Relaxed surfaces of TiMg2O3 (R-3m)

Miller indices refer to the conventional cell with roughly a = 2.9 Å, c = 45.5 Å. A slab's termination, or an adsorbate's site, needn't be the most stable one. Unless it was free, the lattice is the bulk crystal's, which may come from another functional.

A (01-18) slab (20 Mg, 30 O and 10 Ti atoms), relaxed in r2SCAN:
60
Lattice="2.9163 0 0 0 16.6266 0 0 0 26.5799" pbc="T T F"
O 1.458 11.065 7.641
Ti 0 12.588 7.64
Mg 0 9.627 7.852
O 1.458 8.184 8.056
Mg 0 6.725 8.335
O 1.458 5.268 8.569
O 1.458 13.505 8.785
Mg 0 3.81 8.873
O 1.458 2.344 9.132
Mg 0 0.898 9.452
Ti 1.458 11.591 9.759
O 1.458 16.058 9.786
O 0 9.995 9.915
Ti 0 14.448 10.02
Mg 1.458 8.57 10.14
O 0 7.127 10.403
Mg 1.458 5.669 10.655
O 0 4.226 10.939
O 0 12.543 11.041
Mg 1.458 2.773 11.212
O 0 1.327 11.511
Mg 1.458 16.504 11.786
Ti 0 10.581 11.998
O 0 15.056 12.098
O 1.458 8.981 12.187
Ti 1.458 13.457 12.32
Mg 0 7.54 12.456
O 1.458 6.098 12.732
Mg 0 4.643 13.01
O 1.458 3.198 13.29
O 1.458 11.512 13.29
Mg 0 1.754 13.57
O 1.458 0.298 13.848
Mg 0 15.483 14.124
Ti 1.458 9.566 14.26
O 1.458 14.042 14.393
O 0 7.967 14.482
Ti 0 12.442 14.582
Mg 1.458 6.519 14.794
O 0 5.069 15.069
Mg 1.458 3.624 15.368
O 0 10.48 15.539
O 0 2.17 15.641
Mg 1.458 0.728 15.925
O 0 15.896 16.177
Mg 1.458 14.453 16.44
Ti 0 8.575 16.56
O 0 13.028 16.665
O 1.458 6.965 16.794
Ti 1.458 11.432 16.82
Mg 0 5.498 17.128
O 1.458 4.052 17.448
Mg 0 2.586 17.707
O 1.458 9.518 17.795
O 1.458 1.129 18.01
Mg 0 16.298 18.245
O 1.458 14.839 18.524
Mg 0 13.396 18.728
Ti 0 10.435 18.94
O 1.458 11.958 18.939

A (0 1 -1 11) slab (40 Mg, 60 O and 20 Ti atoms), relaxed in r2SCAN:
120
Lattice="5.8326 0 0 1.4581 17.8 0 0 0 25.4844" pbc="T T F"
O 1.459 17.78 7.702
O 2.916 11.285 8.149
O 5.833 11.287 8.148
Mg 1.459 12.77 8.131
Mg 4.374 12.766 8.132
O 2.915 14.253 8.075
O 5.835 14.253 8.076
Ti 1.458 15.827 8.23
O 2.916 8.288 8.301
O 5.833 8.295 8.302
Mg 1.458 9.779 8.251
Mg 4.375 9.778 8.251
Mg 1.457 6.789 8.434
Mg 4.376 6.789 8.434
Ti 4.375 15.777 8.43
O 2.916 5.286 8.502
O 5.833 5.314 8.506
Mg 1.454 3.799 8.648
Mg 4.378 3.8 8.648
Ti 1.415 0.61 8.831
Ti 4.418 0.61 8.83
O 2.916 2.246 8.76
O 5.832 2.375 8.777
O 2.882 16.456 9.707
O 5.868 16.456 9.706
O 1.459 12.84 10.206
O 4.374 12.841 10.211
O 1.459 9.904 10.342
O 4.374 9.904 10.342
Mg 2.917 11.376 10.261
Mg 5.832 11.376 10.258
Ti 2.907 14.436 10.287
Ti 5.842 14.436 10.285
Mg 2.916 8.414 10.423
Mg 5.833 8.414 10.422
O 1.46 6.942 10.531
O 4.373 6.942 10.531
Mg 2.916 5.454 10.624
Mg 5.833 5.454 10.621
O 1.464 3.976 10.744
O 4.368 3.976 10.744
Mg 2.916 2.49 10.822
Mg 5.832 2.493 10.816
O 1.475 1.012 10.982
O 4.358 1.012 10.981
Ti 1.458 17.219 11.035
Ti 4.375 17.204 11.034
O 1.458 15.171 11.708
O 4.375 15.169 11.719
O 2.916 11.502 12.332
O 5.833 11.508 12.325
Mg 1.456 10.035 12.436
Mg 4.376 10.035 12.436
Ti 1.453 13.123 12.355
Ti 4.379 13.122 12.355
O 2.916 8.576 12.543
O 5.833 8.573 12.535
Mg 1.458 7.091 12.644
Mg 4.375 7.091 12.644
O 2.916 5.617 12.745
O 5.833 5.614 12.739
Mg 1.459 4.14 12.841
Mg 4.374 4.14 12.841
O 2.916 2.657 12.949
O 5.832 2.654 12.941
Mg 1.46 1.195 13.049
Mg 4.372 1.195 13.049
Ti 2.921 15.908 13.13
Ti 5.828 15.908 13.129
O 1.459 17.528 13.153
O 4.374 17.522 13.16
O 2.917 13.859 13.776
O 5.832 13.861 13.765
Ti 2.916 11.811 14.449
O 1.442 10.219 14.503
O 4.391 10.218 14.503
Ti 5.832 11.826 14.45
O 1.452 7.255 14.741
O 4.381 7.255 14.74
Mg 2.916 8.738 14.668
Mg 5.833 8.74 14.663
Mg 2.916 5.777 14.863
Mg 5.833 5.777 14.86
O 1.456 4.289 14.954
O 4.376 4.289 14.954
O 1.458 1.326 15.142
O 4.375 1.326 15.142
Mg 2.916 2.817 15.063
Mg 5.832 2.816 15.061
Ti 1.468 14.595 15.198
Ti 4.365 14.594 15.199
Mg 1.458 17.655 15.223
Mg 4.375 17.655 15.227
O 2.915 16.19 15.278
O 5.833 16.189 15.274
O 1.493 12.574 15.778
O 4.339 12.574 15.778
O 2.917 8.855 16.707
O 5.833 8.984 16.724
Ti 1.501 10.62 16.654
Ti 4.33 10.62 16.654
Mg 1.462 7.431 16.837
Mg 4.371 7.431 16.837
O 2.916 5.916 16.978
O 5.833 5.945 16.982
Mg 1.459 4.441 17.05
Mg 4.373 4.441 17.05
Ti 5.832 13.254 17.054
Mg 1.458 1.452 17.233
Mg 4.374 1.452 17.233
O 2.916 2.936 17.182
O 5.832 2.943 17.183
Ti 2.916 13.203 17.254
O 1.458 17.745 17.336
O 4.374 17.743 17.336
O 1.46 14.777 17.409
O 4.372 14.777 17.409
Mg 2.916 16.26 17.353
Mg 5.833 16.264 17.353
O 2.916 11.251 17.782

A (0 1 -1 14) slab (24 Mg, 36 O and 12 Ti atoms), relaxed in r2SCAN:
72
Lattice="2.9163 0 0 0 19.2353 0 0 0 25.6708" pbc="T T F"
Ti 0 5.659 7.572
O 1.458 7.379 7.56
Mg 0 8.876 7.565
O 1.458 10.402 7.571
Mg 0 11.901 7.65
O 1.458 13.425 7.685
Mg 0 14.919 7.799
O 1.458 16.438 7.873
Mg 0 17.917 8.023
O 1.458 0.166 8.131
O 0 3.745 8.065
Ti 0 1.687 8.531
Ti 1.458 4.25 9.475
O 0 5.88 9.634
Mg 1.458 7.373 9.612
O 0 8.856 9.667
Mg 1.458 10.341 9.682
O 0 11.838 9.745
Mg 1.458 13.321 9.794
O 0 14.821 9.887
O 1.458 2.201 9.994
Mg 1.458 16.3 9.976
O 0 17.768 10.101
Ti 1.458 0.112 10.357
Ti 0 2.767 11.47
O 1.458 4.366 11.644
Mg 0 5.839 11.682
O 1.458 7.315 11.721
Mg 0 8.802 11.76
O 1.458 10.283 11.803
Mg 0 11.759 11.845
O 0 0.663 11.877
O 1.458 13.249 11.901
Mg 0 14.725 11.97
O 1.458 16.197 12.048
Ti 0 17.796 12.278
Ti 1.458 1.223 13.393
O 0 2.822 13.623
Mg 1.458 4.293 13.701
O 0 5.769 13.77
Mg 1.458 7.26 13.826
O 1.458 18.355 13.794
O 0 8.735 13.868
Mg 1.458 10.217 13.911
O 0 11.704 13.95
Mg 1.458 13.18 13.989
O 0 14.653 14.026
Ti 1.458 16.251 14.201
Ti 0 18.906 15.314
O 1.458 1.251 15.57
Mg 0 2.719 15.695
O 0 16.818 15.677
O 1.458 4.197 15.783
Mg 0 5.698 15.877
O 1.458 7.181 15.926
Mg 0 8.677 15.989
O 1.458 10.163 16.004
O 1.458 13.139 16.036
Mg 0 11.646 16.058
Ti 0 14.769 16.196
Ti 1.458 17.332 17.139
O 0 18.853 17.539
Mg 1.458 1.101 17.647
O 1.458 15.273 17.606
O 0 2.58 17.798
Mg 1.458 4.099 17.871
O 0 5.593 17.986
Mg 1.458 7.117 18.02
O 0 8.617 18.1
Mg 1.458 10.143 18.106
O 0 11.64 18.111
Ti 1.458 13.36 18.099

A (01-15) slab (20 Mg, 30 O and 10 Ti atoms), relaxed in r2SCAN with the first 26 atoms held:
60
Lattice="2.9163 0 0 1.4581 15.7735 0 0 0 28.2838" pbc="T T F"
O 1.458 0.622 11.691
Mg 1.458 6.93 11.691
Ti 1.458 14.84 12.134
O 2.916 5.528 12.176
Ti 2.916 11.989 12.218
Mg 1.458 4.126 12.661
O 1.458 10.434 12.661
O 2.916 2.725 13.147
Mg 2.916 9.06 13.154
O 1.458 13.078 13.393
Mg 1.458 1.322 13.632
O 1.458 7.657 13.639
Mg 2.916 6.256 14.125
O 1.458 15.722 14.125
O 1.458 4.854 14.61
Ti 2.916 14.167 14.568
Ti 1.458 11.315 14.652
Mg 2.916 3.452 15.095
O 2.916 9.76 15.095
O 1.458 2.051 15.581
Mg 1.458 8.386 15.588
O 2.916 12.404 15.827
Mg 2.916 0.648 16.066
O 2.916 6.983 16.073
Mg 1.458 5.582 16.559
O 2.916 15.048 16.559
Ti 2.916 13.247 7.639
O 1.458 11.765 7.845
Mg 2.916 10.37 8.288
O 1.458 14.311 8.61
O 1.458 9.018 8.715
Mg 2.916 7.601 9.222
O 2.916 0.972 9.394
O 1.458 6.257 9.677
Ti 2.916 15.529 9.723
Ti 1.458 12.62 9.877
Mg 2.916 4.842 10.197
O 2.916 11.089 10.269
O 1.458 3.516 10.69
Mg 1.458 9.695 10.712
Mg 2.916 2.116 10.999
O 2.916 13.736 10.999
O 2.916 8.346 11.203
Ti 1.458 13.516 16.957
O 2.916 4.183 17.07
Ti 2.916 10.658 17.079
O 1.458 9.103 17.526
Mg 1.458 2.785 17.557
O 2.916 1.38 18.026
Mg 2.916 7.667 18.037
O 1.458 11.747 18.203
Mg 1.458 0.007 18.517
O 1.458 6.31 18.574
O 1.458 14.375 18.884
Mg 2.916 4.88 19.039
Ti 2.916 12.844 19.231
O 1.458 3.493 19.563
Mg 2.916 2.078 20.015
O 1.458 0.673 20.481
Mg 1.458 15.031 20.969
